Relaxed structures from a DFT study of interstitial H in amorphous In-Ga oxide (In:Ga = 2:1)

They can include metastable forms and reference structures, such as a clean host or a free molecule. Learned potentials proposed many of the starting structures, and made any amorphous part.

A periodic cell (Ga24HIn48O108, charge +1), relaxed in r2SCAN:
181
Lattice="13.2524 0 0 0 13.2524 0 0 0 13.2524" pbc="T T T"
O 9.754 6.674 0.109
O 6.726 10.88 0.121
O 13.117 0.906 0.15
O 10.476 2.277 0.531
O 11.97 4.638 0.54
Ga 12.258 2.684 0.621
Ga 0.538 5.26 0.65
O 11.764 11.322 0.604
Ga 10.126 4.9 0.736
In 4.093 0.278 0.815
Ga 3.797 7.528 0.83
O 4.865 9.069 0.809
O 9.559 9.485 0.784
O 1.804 3.951 0.887
O 1.155 10.162 0.912
O 3.314 11.658 1.058
O 7.333 6.91 1.218
O 8.448 12.754 1.214
Ga 12.438 12.867 1.26
O 4.502 5.945 1.409
O 2.709 1.66 1.493
In 3.749 3.906 1.626
In 9.932 11.258 1.822
O 7.567 2.537 1.915
In 9.156 7.765 1.926
In 9.347 1.229 2.046
In 0.789 8.35 2.03
O 0.796 6.258 2.128
Ga 1.784 11.408 2.08
In 6.569 11.383 2.141
O 12.883 2.528 2.354
O 9.649 5.277 2.443
Ga 5.981 6.547 2.393
O 2.918 8.258 2.351
O 5.433 13.184 2.367
O 11.052 13.165 2.481
O 0.529 12.723 2.582
O 11.274 7.758 2.67
In 1.361 1.522 3.13
O 4.657 3.03 3.246
O 8.246 10.682 3.154
In 6.255 1.575 3.441
Ga 4.216 9.134 3.401
In 8.219 4.205 3.482
O 6.363 5.176 3.553
O 5.685 7.924 3.559
O 5.23 10.662 3.571
O 2.587 10.892 3.602
O 10.045 2.625 3.671
O 10.903 10.73 3.747
O 0.205 9.408 3.761
Ga 11.864 2.925 3.869
O 8.818 7.54 3.927
Ga 11.656 9.054 3.94
O 8.573 0.412 4.006
In 1.084 5.137 3.95
O 12.234 4.686 4.249
In 10.694 6.199 4.156
In 4.072 12.328 4.22
O 3.355 5.512 4.283
In 12.066 12.492 4.331
O 2.677 0.632 4.469
O 1.569 3.179 4.479
Ga 4.888 4.458 4.468
O 12.51 1.358 4.774
O 7.41 2.774 4.791
In 8.883 11.716 4.784
O 5.661 0.212 4.898
O 0.921 6.905 5.014
Ga 8.984 1.876 5.081
In 7.214 7.992 5.084
O 9.332 4.946 5.204
O 3.573 8.865 5.196
In 1.576 10.226 5.289
O 11.334 7.91 5.45
In 2.867 6.962 5.723
In 2.998 2.248 5.779
O 0.13 11.721 5.773
O 10.583 12.299 5.941
O 4.65 3.502 5.986
O 6.665 6.188 6.187
O 3.225 11.496 6.174
O 6.534 9.52 6.276
Ga 8.476 5.726 6.586
O 8.046 12.354 6.647
O 9.789 1.797 6.721
In 13.145 7.562 6.742
O 9.298 10.077 6.659
H 9.934 10.816 6.746
In 6.134 0.205 6.827
In 12.828 1.477 6.811
O 8.758 7.518 6.836
In 4.535 9.928 6.782
Ga 10.286 8.49 7.037
O 1.472 8.944 6.978
O 4.168 1.099 7.274
Ga 9.864 0.03 7.39
O 1.561 1.471 7.388
O 3.934 6.6 7.449
Ga 7.466 10.704 7.416
O 12.18 3.341 7.472
O 1.333 5.858 7.487
O 11.983 9.213 7.621
In 12.511 11.464 7.653
O 5.678 11.604 7.669
In 2.748 12.848 7.687
O 6.903 1.774 7.842
Ga 5.718 6.364 7.76
O 11.884 6.215 7.871
O 11.75 0.204 7.999
In 5.123 2.961 7.994
Ga 13.116 4.857 7.999
O 9.162 4.962 8.149
In 10.271 3.141 8.338
O 3.15 3.82 8.34
O 6.124 4.725 8.47
O 1.202 11.578 8.608
Ga 2.804 5.693 8.698
O 3.929 9.695 8.77
In 1.805 9.524 9.023
O 9.129 0.002 9.068
O 6.075 7.556 9.101
O 10.046 8.219 9.075
O 11.099 11.034 9.142
O 7.388 10.216 9.172
In 1.807 2.635 9.341
In 10.493 6.136 9.506
O 0.57 4.327 9.621
Ga 11.509 9.303 9.62
O 2.31 7.585 9.724
In 7.933 8.298 9.697
In 5.349 11.087 9.714
O 3.573 12.66 9.669
In 7.476 1.149 9.757
O 8.775 2.841 9.78
In 7.644 4.587 9.782
O 5.529 2.409 10.123
O 13.244 9.063 10.244
O 0.833 1.064 10.252
O 11.033 4.092 10.329
O 3.867 5.713 10.256
In 10.54 12.489 10.445
O 8.558 6.357 10.514
In 4.397 7.771 10.503
O 6.296 12.788 10.574
In 1.66 12.418 10.668
O 12 6.473 10.943
In 4.5 0.824 11.011
O 11.02 1.175 10.997
O 2.972 2.746 11.114
Ga 12.738 4.595 11.127
In 4.596 4.096 11.233
O 12.765 12.251 11.324
In 1.046 7.471 11.394
O 4.85 9.856 11.376
O 1.825 10.495 11.425
Ga 12.734 0.963 11.507
O 10.926 9.423 11.539
O 6.638 4.515 11.638
In 9.808 2.702 11.711
O 7.902 8.852 11.78
O 9.175 11.726 11.813
O 8.062 1.472 11.939
O 13.093 2.934 12.112
O 0.83 5.546 12.13
O 5.775 7.384 12.092
O 2.817 0.293 12.246
Ga 9.258 9.978 12.28
In 13.027 10.375 12.393
In 7.578 6.294 12.465
In 11.307 7.613 12.543
In 7.423 12.726 12.535
O 2.828 7.934 12.561
Ga 6.154 9.198 12.649
In 1.888 2.215 12.821
O 5.689 0.793 12.867
O 8.826 4.221 12.886
In 3.227 10.09 12.918
In 6.854 2.784 13.135
O 13.149 8.228 13.136
O 4.815 3.35 13.221

A periodic cell (Ga24HIn48O108, charge +1), relaxed in HSE06:
181
Lattice="13.2524 0 0 0 13.2524 0 0 0 13.2524" pbc="T T T"
O 9.786 6.691 0.115
O 6.701 10.909 0.114
O 13.099 0.909 0.158
O 10.476 2.286 0.52
Ga 12.256 2.686 0.622
O 11.98 4.637 0.559
O 11.753 11.347 0.623
Ga 10.135 4.909 0.73
Ga 0.549 5.258 0.651
In 4.092 0.274 0.809
O 4.887 9.077 0.791
O 9.516 9.514 0.81
O 1.835 3.965 0.86
Ga 3.826 7.54 0.858
O 1.139 10.155 0.961
O 3.297 11.661 1.045
O 7.358 6.869 1.215
O 8.485 12.776 1.186
Ga 12.429 12.885 1.289
O 4.522 5.955 1.424
O 2.707 1.659 1.468
In 3.772 3.918 1.592
In 9.93 11.274 1.839
O 7.565 2.542 1.895
In 9.166 7.766 1.914
In 9.347 1.25 2.031
In 0.833 8.343 2.041
O 0.814 6.256 2.133
Ga 1.784 11.418 2.09
In 6.535 11.38 2.124
O 12.891 2.521 2.354
O 9.651 5.259 2.438
Ga 6.007 6.547 2.402
O 2.951 8.269 2.371
O 5.437 13.191 2.353
O 11.042 13.182 2.505
O 0.537 12.742 2.578
O 11.253 7.746 2.684
In 1.378 1.531 3.108
O 4.675 3.04 3.202
O 8.222 10.752 3.153
In 6.269 1.574 3.431
Ga 4.237 9.124 3.433
In 8.208 4.232 3.477
O 6.355 5.183 3.574
O 5.714 7.936 3.555
O 5.206 10.678 3.557
O 2.566 10.92 3.624
O 10.053 2.627 3.667
O 10.937 10.721 3.711
O 0.229 9.338 3.784
Ga 11.871 2.919 3.865
O 8.793 7.536 3.903
Ga 11.668 9.048 3.934
O 8.509 0.482 3.979
In 1.081 5.129 3.959
In 10.694 6.2 4.144
O 12.234 4.684 4.231
In 4.059 12.338 4.227
O 3.349 5.507 4.298
O 2.687 0.651 4.446
In 12.027 12.495 4.35
O 1.569 3.173 4.472
Ga 4.869 4.436 4.454
O 12.492 1.359 4.793
O 7.404 2.807 4.77
In 8.78 11.813 4.762
O 5.659 0.21 4.884
Ga 8.979 1.921 5.07
O 0.933 6.845 5.08
In 7.229 8 5.093
O 9.333 4.966 5.193
O 3.583 8.858 5.214
In 1.557 10.233 5.291
O 11.339 7.915 5.451
In 2.88 6.959 5.727
In 2.972 2.229 5.789
O 0.072 11.676 5.776
O 10.494 12.338 5.869
O 4.626 3.474 5.97
O 6.692 6.215 6.212
O 3.21 11.508 6.175
O 6.528 9.532 6.256
Ga 8.499 5.75 6.582
H 9.914 10.854 6.645
O 8.006 12.359 6.64
O 9.759 1.818 6.723
O 9.298 10.1 6.676
In 6.102 0.198 6.816
In 12.828 1.488 6.813
O 8.785 7.535 6.827
In 13.134 7.556 6.755
In 4.538 9.956 6.768
Ga 10.292 8.524 7.036
O 1.45 8.945 6.969
O 4.148 1.085 7.265
Ga 9.862 0.046 7.366
O 1.548 1.45 7.4
O 3.942 6.559 7.44
Ga 7.465 10.7 7.403
O 12.174 3.338 7.485
O 1.33 5.864 7.57
O 11.98 9.212 7.631
In 12.541 11.444 7.687
O 5.672 11.609 7.666
In 2.754 12.833 7.713
O 6.87 1.748 7.843
Ga 5.726 6.353 7.768
O 11.746 0.171 7.931
O 11.884 6.207 7.882
In 5.117 2.948 7.978
Ga 13.11 4.854 8.036
O 9.161 4.971 8.146
In 10.264 3.16 8.333
O 3.144 3.773 8.342
O 6.119 4.706 8.469
O 1.216 11.561 8.625
Ga 2.837 5.638 8.686
O 3.922 9.74 8.729
O 9.136 -0.001 9.046
In 1.823 9.501 9.002
O 6.08 7.542 9.111
O 10.044 8.226 9.098
O 7.363 10.195 9.149
O 11.157 11.033 9.185
In 1.799 2.611 9.362
In 10.475 6.14 9.501
O 0.549 4.276 9.639
Ga 11.527 9.29 9.637
In 7.476 1.138 9.74
In 7.93 8.304 9.714
In 5.354 11.077 9.703
O 3.565 12.655 9.684
O 8.765 2.837 9.76
In 7.641 4.581 9.774
O 2.389 7.638 9.789
O 5.507 2.386 10.111
O 0.018 9.002 10.204
O 0.835 1.046 10.278
O 11.02 4.072 10.32
O 3.869 5.682 10.252
In 10.52 12.486 10.438
O 8.539 6.352 10.509
In 4.429 7.734 10.519
O 6.302 12.782 10.564
In 1.663 12.401 10.694
O 11.956 6.436 10.937
In 4.512 0.801 11.012
O 11.018 1.153 11.008
O 2.963 2.751 11.12
Ga 12.726 4.591 11.133
In 4.605 4.064 11.213
In 1.093 7.506 11.419
O 4.849 9.842 11.359
O 12.784 12.238 11.353
Ga 12.728 0.935 11.524
O 1.8 10.499 11.488
O 6.645 4.495 11.622
O 10.952 9.414 11.566
In 9.806 2.696 11.696
O 7.91 8.885 11.772
O 9.17 11.714 11.794
O 8.056 1.477 11.92
O 13.097 2.939 12.127
O 0.792 5.59 12.133
O 5.809 7.386 12.088
O 2.832 0.302 12.241
Ga 9.283 9.977 12.293
In 7.581 6.259 12.465
In 11.343 7.592 12.525
In 13.029 10.392 12.456
In 7.436 12.729 12.532
O 2.83 7.94 12.619
Ga 6.166 9.212 12.63
In 1.887 2.215 12.812
O 5.688 0.782 12.861
O 8.85 4.236 12.863
In 3.242 10.085 12.922
In 6.853 2.765 13.125
O 13.157 8.247 13.13
O 4.838 3.362 13.204

A periodic cell (Ga24In48O108), relaxed in r2SCAN:
180
Lattice="13.2524 0 0 0 13.2524 0 0 0 13.2524" pbc="T T T"
O 13.131 0.929 0.137
O 9.756 6.684 0.11
O 6.732 10.9 0.138
O 10.469 2.305 0.544
O 11.969 4.656 0.53
Ga 12.254 2.701 0.61
Ga 0.539 5.268 0.626
O 11.771 11.326 0.594
Ga 10.121 4.905 0.737
In 4.1 0.276 0.797
Ga 3.838 7.538 0.807
O 4.875 9.09 0.784
O 9.572 9.507 0.774
O 1.811 3.962 0.852
O 1.163 10.17 0.888
O 3.318 11.661 1.027
O 7.338 6.921 1.211
O 8.449 12.763 1.21
Ga 12.459 12.873 1.227
O 4.525 5.956 1.416
O 2.724 1.672 1.47
In 3.75 3.923 1.6
In 9.941 11.278 1.832
O 7.563 2.526 1.917
In 9.149 7.799 1.915
In 0.833 8.353 1.992
In 9.353 1.218 2.069
O 0.814 6.264 2.105
Ga 1.797 11.415 2.056
In 6.635 11.415 2.179
O 12.894 2.554 2.339
O 2.95 8.265 2.33
O 9.648 5.252 2.445
Ga 6.01 6.548 2.413
O 5.439 13.194 2.357
O 11.088 13.184 2.449
O 0.551 12.741 2.549
O 11.263 7.766 2.637
In 1.374 1.546 3.11
O 4.629 3.066 3.242
O 8.303 10.677 3.164
In 6.21 1.609 3.427
Ga 4.244 9.127 3.403
In 8.236 4.178 3.51
O 6.371 5.155 3.555
O 5.716 7.929 3.572
O 5.246 10.67 3.564
O 2.597 10.91 3.579
O 10.056 2.611 3.676
O 0.236 9.397 3.72
O 10.965 10.749 3.73
Ga 11.87 2.942 3.858
In 1.091 5.159 3.942
O 8.804 7.504 3.906
Ga 11.689 9.057 3.896
O 8.706 0.292 4.029
In 10.684 6.212 4.137
O 12.237 4.704 4.228
In 4.079 12.332 4.209
O 3.343 5.566 4.315
In 12.114 12.539 4.298
O 2.683 0.643 4.443
O 1.609 3.206 4.442
Ga 4.862 4.499 4.469
O 12.559 1.397 4.763
O 7.446 2.7 4.777
O 5.639 0.252 4.89
In 9.071 11.559 4.889
O 0.874 6.91 5.013
Ga 9.014 1.78 5.072
In 7.266 8.024 5.121
O 9.352 4.938 5.202
O 3.539 8.877 5.176
In 1.586 10.226 5.263
O 11.305 7.949 5.403
O 0.176 11.739 5.732
In 3.004 2.246 5.764
In 2.805 6.995 5.775
O 4.658 3.506 5.97
O 10.737 12.365 5.965
O 6.687 6.177 6.186
O 3.219 11.508 6.154
O 6.459 9.457 6.314
O 9.117 10.063 6.434
Ga 8.497 5.714 6.583
O 9.803 1.785 6.726
In 13.072 7.594 6.714
O 8.098 12.422 6.669
In 6.17 0.209 6.807
In 12.792 1.467 6.822
In 4.515 9.942 6.772
O 8.788 7.49 6.857
Ga 10.198 8.663 6.932
O 1.455 8.915 6.949
O 4.166 1.1 7.261
Ga 7.529 10.673 7.347
O 1.547 1.489 7.368
Ga 9.826 13.249 7.388
O 12.185 3.354 7.461
O 1.362 5.859 7.471
O 3.947 6.615 7.454
In 12.394 11.49 7.544
O 11.928 9.262 7.56
O 5.706 11.607 7.621
Ga 5.734 6.379 7.749
In 2.72 12.856 7.662
O 6.901 1.79 7.839
O 11.907 6.217 7.857
In 5.128 2.962 7.978
Ga 13.138 4.864 7.975
O 11.736 0.244 8.073
O 9.174 4.945 8.145
In 10.279 3.116 8.346
O 3.167 3.826 8.341
O 6.106 4.737 8.484
O 1.155 11.588 8.562
Ga 2.82 5.698 8.696
O 3.907 9.726 8.756
In 1.78 9.543 8.986
O 9.134 0.041 9.093
O 6.08 7.557 9.109
O 10.034 8.257 9.065
O 7.397 10.227 9.13
O 11.105 11.054 9.149
In 1.81 2.64 9.32
In 10.487 6.17 9.454
O 0.578 4.335 9.606
Ga 11.497 9.322 9.586
O 3.556 12.664 9.64
O 2.324 7.612 9.708
In 7.94 8.32 9.683
In 5.379 11.088 9.663
In 7.47 1.159 9.755
O 8.769 2.851 9.788
In 7.652 4.602 9.769
O 5.525 2.403 10.116
O 0.836 1.079 10.241
O 13.233 9.042 10.186
O 11.03 4.094 10.312
O 3.848 5.724 10.275
In 10.551 12.515 10.434
O 8.562 6.372 10.503
In 4.401 7.784 10.495
In 1.639 12.41 10.623
O 6.29 12.79 10.563
O 11.981 6.475 10.914
In 4.49 0.813 10.989
O 11.019 1.187 11.031
O 2.973 2.75 11.1
Ga 12.728 4.607 11.101
In 4.604 4.093 11.21
O 12.775 12.268 11.331
In 1.056 7.487 11.368
O 4.867 9.876 11.351
O 1.809 10.488 11.401
Ga 12.742 0.982 11.496
O 10.946 9.436 11.537
O 6.64 4.525 11.623
In 9.803 2.717 11.712
O 7.912 8.878 11.771
O 9.183 11.743 11.806
O 8.062 1.478 11.943
O 13.092 2.954 12.1
O 0.817 5.566 12.107
O 5.78 7.403 12.091
O 2.811 0.288 12.225
Ga 9.277 9.997 12.271
In 13.019 10.379 12.379
In 7.579 6.304 12.455
In 11.309 7.61 12.521
In 7.423 12.73 12.528
O 2.839 7.939 12.55
Ga 6.168 9.228 12.638
O 5.687 0.801 12.849
In 1.889 2.213 12.801
O 8.817 4.237 12.883
In 3.234 10.099 12.884
In 6.858 2.789 13.131
O 13.156 8.233 13.107
O 4.825 3.364 13.207

A periodic cell (Ga24HIn48O108, charge -1), relaxed in r2SCAN:
181
Lattice="13.2524 0 0 0 13.2524 0 0 0 13.2524" pbc="T T T"
O 9.849 6.74 0.049
O 13.143 0.891 0.098
O 6.636 10.951 0.206
O 10.467 2.152 0.501
Ga 12.235 2.63 0.572
O 11.97 4.56 0.552
Ga 0.519 5.196 0.569
Ga 10.166 4.985 0.708
O 11.736 11.382 0.655
In 4.093 0.2 0.834
O 4.851 9.084 0.821
O 1.743 3.857 0.872
Ga 3.797 7.533 0.862
O 9.448 9.567 0.857
O 1.106 10.156 0.858
O 3.274 11.611 1.089
O 7.403 6.795 1.269
O 8.389 12.763 1.297
Ga 12.399 12.938 1.267
O 2.74 1.614 1.475
O 4.484 5.937 1.456
In 3.686 3.865 1.605
In 0.723 8.298 1.846
O 7.536 2.542 1.95
In 9.223 7.764 1.881
In 9.91 11.305 1.875
O 0.832 6.231 2.02
In 9.306 1.245 2.085
Ga 1.719 11.352 2.087
In 6.574 11.417 2.247
O 12.801 2.4 2.324
O 2.87 8.296 2.328
O 9.681 5.28 2.44
Ga 5.989 6.526 2.403
O 5.381 13.196 2.492
O 11.024 13.199 2.53
O 11.331 7.739 2.614
O 0.504 12.713 2.577
In 1.347 1.509 3.069
O 4.698 3.099 3.209
O 8.219 10.645 3.225
Ga 4.154 9.165 3.404
In 6.214 1.615 3.505
O 5.676 7.994 3.465
In 8.243 4.26 3.559
O 0.258 9.381 3.598
O 2.558 10.919 3.615
O 10.024 2.603 3.725
O 6.378 5.252 3.684
O 5.189 10.697 3.669
O 10.937 10.727 3.732
Ga 11.729 9.066 3.843
Ga 11.866 2.88 3.869
In 1.107 5.213 3.872
O 8.879 7.6 3.912
O 8.499 0.308 4.097
O 1.753 3.286 4.105
In 10.791 6.191 4.095
O 12.276 4.651 4.175
O 3.368 5.599 4.346
In 3.981 12.381 4.28
In 12.118 12.532 4.343
Ga 4.84 4.483 4.465
O 2.551 0.68 4.557
O 12.568 1.379 4.811
O 7.428 2.785 4.811
In 7.229 8.213 4.897
In 9.067 11.519 4.877
O 0.871 6.897 5.036
O 5.344 0.496 5.096
Ga 8.959 1.795 5.104
O 9.393 5.082 5.214
O 3.473 8.82 5.183
In 1.551 10.076 5.239
O 11.396 7.944 5.351
O 0.043 11.454 5.696
In 2.804 2.413 5.766
In 2.799 6.907 5.878
O 4.57 3.513 5.985
O 10.686 12.302 5.966
O 8.947 9.752 6.195
O 3.197 11.458 6.18
O 7.001 6.548 6.305
O 6.357 9.39 6.309
In 6.348 0.029 6.744
Ga 8.68 5.837 6.692
Ga 10.291 8.645 6.718
O 8.128 12.193 6.696
O 9.599 1.693 6.788
In 13.133 7.479 6.829
In 4.43 9.861 6.808
In 12.912 1.537 6.9
H 1.084 0.319 7.019
O 1.428 8.896 7.017
O 1.212 3.016 7.107
Ga 7.494 10.486 7.335
O 11.946 3.282 7.428
Ga 9.874 13.204 7.423
O 1.519 5.903 7.509
O 4.079 6.737 7.51
O 9.389 7.322 7.588
In 12.465 11.518 7.594
O 5.671 11.552 7.638
O 3.438 1.466 7.679
O 12.075 5.97 7.749
O 11.839 9.126 7.654
In 2.683 12.757 7.701
Ga 0.106 4.56 7.776
Ga 5.866 6.466 7.765
O 6.724 1.633 7.857
O 11.726 0.232 8.042
In 5.116 2.978 7.966
O 9.172 4.808 8.161
O 6.239 4.738 8.305
In 10.232 2.984 8.439
O 1.14 11.487 8.633
O 3.459 4.042 8.73
Ga 2.923 5.852 8.819
O 3.928 9.67 8.816
In 1.786 9.499 9.071
O 7.459 10.124 9.113
O 11.058 11.054 9.097
O 9.098 13.242 9.098
In 2.014 2.628 9.179
O 6.183 7.531 9.22
In 10.578 6.101 9.265
O 0.615 4.2 9.533
Ga 11.531 9.36 9.593
In 5.393 11.059 9.69
O 3.591 12.566 9.656
In 7.429 1.111 9.789
O 8.695 2.785 9.83
In 7.634 4.577 9.763
O 2.335 7.586 9.756
In 8.071 8.248 9.797
O 10.235 8.108 9.961
O 0.885 1.057 10.077
O 5.558 2.366 10.131
O 13.231 9.022 10.214
O 10.997 4.037 10.364
O 3.918 5.852 10.47
In 10.546 12.495 10.459
O 8.561 6.264 10.554
In 4.501 7.832 10.573
In 1.645 12.397 10.648
O 6.282 12.748 10.613
O 12.151 6.358 10.756
O 11.026 1.2 10.939
In 4.464 0.794 10.995
Ga 12.78 4.524 10.981
O 3.006 2.63 11.109
In 4.561 4.065 11.157
O 12.771 12.294 11.293
Ga 12.773 1.016 11.371
In 1.033 7.406 11.393
O 4.894 9.865 11.398
O 1.808 10.473 11.415
O 6.62 4.464 11.631
In 9.789 2.699 11.734
O 11.052 9.728 11.696
O 7.945 8.98 11.82
O 9.163 11.818 11.863
O 8.035 1.474 12.01
O 13.101 2.892 12.051
O 0.885 5.45 12.072
In 11.2 7.642 12.072
O 2.797 0.208 12.241
O 5.869 7.427 12.187
Ga 9.317 10.075 12.344
In 12.984 10.401 12.418
In 7.589 6.211 12.483
O 2.798 7.938 12.609
In 7.395 12.744 12.59
Ga 6.203 9.242 12.711
In 1.881 2.147 12.794
O 5.646 0.782 12.892
O 8.837 4.236 12.943
In 3.216 10.079 12.907
O 13.041 8.156 13.03
In 6.804 2.789 13.153
O 4.777 3.371 13.203

A periodic cell (Ga24HIn48O108, charge -1), relaxed in HSE06:
181
Lattice="13.2524 0 0 0 13.2524 0 0 0 13.2524" pbc="T T T"
O 13.137 0.895 0.107
O 9.866 6.747 0.063
O 6.623 10.973 0.206
O 10.466 2.159 0.506
Ga 12.232 2.632 0.577
O 11.975 4.56 0.574
Ga 0.521 5.2 0.57
Ga 10.169 4.986 0.713
O 11.727 11.404 0.671
In 4.089 0.2 0.815
O 1.782 3.885 0.833
O 4.857 9.096 0.793
Ga 3.822 7.546 0.874
O 9.444 9.579 0.867
O 1.086 10.155 0.901
O 3.255 11.619 1.062
O 7.413 6.77 1.266
O 8.417 12.774 1.267
Ga 12.4 12.953 1.288
O 2.741 1.621 1.448
O 4.496 5.948 1.462
In 3.712 3.88 1.566
O 7.527 2.521 1.93
In 9.211 7.775 1.875
In 0.763 8.297 1.861
In 9.907 11.318 1.882
O 0.833 6.231 2.029
In 9.306 1.245 2.084
Ga 1.724 11.371 2.087
In 6.567 11.436 2.24
O 12.82 2.402 2.325
O 2.893 8.306 2.331
O 9.667 5.259 2.443
Ga 6.006 6.515 2.409
O 5.379 13.208 2.463
O 11.031 13.205 2.546
O 11.289 7.733 2.626
O 0.517 12.733 2.575
In 1.375 1.529 3.052
O 4.689 3.119 3.183
O 8.218 10.699 3.212
Ga 4.162 9.16 3.425
In 6.195 1.629 3.48
O 5.677 7.988 3.461
In 8.236 4.264 3.569
O 0.259 9.325 3.624
O 5.164 10.711 3.635
O 2.537 10.942 3.626
O 10.03 2.604 3.718
O 6.367 5.244 3.697
O 10.944 10.726 3.727
Ga 11.72 9.059 3.84
Ga 11.87 2.879 3.861
In 1.092 5.211 3.882
O 8.834 7.605 3.894
O 8.529 0.307 4.085
O 1.724 3.288 4.13
In 10.775 6.186 4.081
O 12.261 4.655 4.158
In 3.97 12.39 4.279
O 3.353 5.6 4.386
In 12.103 12.546 4.357
O 2.575 0.711 4.535
Ga 4.812 4.477 4.466
O 12.546 1.386 4.826
O 7.433 2.768 4.775
In 7.204 8.181 4.909
In 9.066 11.527 4.875
O 5.386 0.458 5.054
Ga 8.969 1.791 5.086
O 0.867 6.853 5.081
O 9.375 5.101 5.207
O 3.47 8.826 5.194
In 1.537 10.089 5.238
O 11.38 7.935 5.342
O 0.022 11.451 5.699
In 2.776 2.415 5.786
In 2.785 6.915 5.904
O 10.67 12.321 5.95
O 4.562 3.476 5.971
O 8.955 9.77 6.202
O 3.191 11.487 6.173
O 7 6.554 6.337
O 6.358 9.422 6.267
In 6.353 0.03 6.721
Ga 8.682 5.843 6.695
Ga 10.289 8.651 6.708
O 8.121 12.199 6.68
O 9.582 1.711 6.785
In 13.11 7.478 6.83
In 4.442 9.906 6.776
In 12.903 1.556 6.896
H 1.071 0.318 7.028
O 1.41 8.886 6.994
O 1.202 3.015 7.131
Ga 7.495 10.493 7.317
O 11.945 3.29 7.442
Ga 9.878 13.224 7.407
O 4.08 6.703 7.511
O 1.515 5.915 7.562
O 9.403 7.319 7.568
O 11.831 9.124 7.642
In 12.494 11.543 7.61
O 5.676 11.57 7.626
O 3.416 1.456 7.679
In 2.684 12.75 7.721
Ga 0.104 4.568 7.809
O 12.078 5.977 7.774
Ga 5.862 6.451 7.791
O 6.684 1.613 7.86
O 11.728 0.238 8.017
In 5.101 2.973 7.963
O 9.173 4.825 8.172
O 6.236 4.724 8.327
In 10.229 3.01 8.436
O 1.155 11.473 8.641
O 3.449 4.022 8.722
Ga 2.941 5.836 8.829
O 3.906 9.732 8.754
In 1.801 9.472 9.03
O 7.43 10.106 9.086
O 11.136 11.057 9.129
O 9.103 13.234 9.083
In 2.003 2.623 9.199
O 6.17 7.53 9.234
In 10.556 6.138 9.258
O 0.601 4.18 9.556
Ga 11.557 9.338 9.582
In 5.388 11.052 9.668
O 3.583 12.564 9.669
In 7.427 1.1 9.77
O 8.688 2.773 9.811
In 7.645 4.569 9.768
O 2.411 7.61 9.794
In 8.051 8.263 9.823
O 10.212 8.142 9.946
O 0.895 1.049 10.113
O 5.549 2.346 10.129
O 0.011 8.937 10.146
O 10.987 3.985 10.371
In 10.537 12.491 10.447
O 3.929 5.813 10.48
O 8.54 6.274 10.551
In 4.521 7.784 10.615
O 6.287 12.738 10.595
In 1.646 12.379 10.663
O 12.065 6.324 10.764
In 4.469 0.777 10.99
O 11.027 1.163 10.976
Ga 12.751 4.519 10.986
O 3.011 2.633 11.114
In 4.583 4.034 11.153
O 12.796 12.283 11.322
Ga 12.775 0.995 11.395
In 1.071 7.44 11.405
O 4.891 9.846 11.371
O 1.776 10.468 11.461
O 6.637 4.445 11.626
In 9.792 2.682 11.727
O 11.087 9.697 11.719
O 7.947 9.019 11.817
O 9.171 11.8 11.843
O 8.035 1.466 11.992
O 13.105 2.895 12.07
O 0.829 5.499 12.07
In 11.234 7.63 12.1
O 2.805 0.218 12.233
O 5.907 7.431 12.194
Ga 9.348 10.069 12.349
In 7.595 6.181 12.486
In 12.98 10.421 12.472
O 2.813 7.936 12.632
In 7.408 12.735 12.575
Ga 6.21 9.263 12.695
In 1.88 2.152 12.78
O 5.646 0.764 12.875
O 8.86 4.238 12.928
In 3.223 10.076 12.899
O 13.069 8.167 13.03
In 6.814 2.759 13.143
O 4.814 3.375 13.195
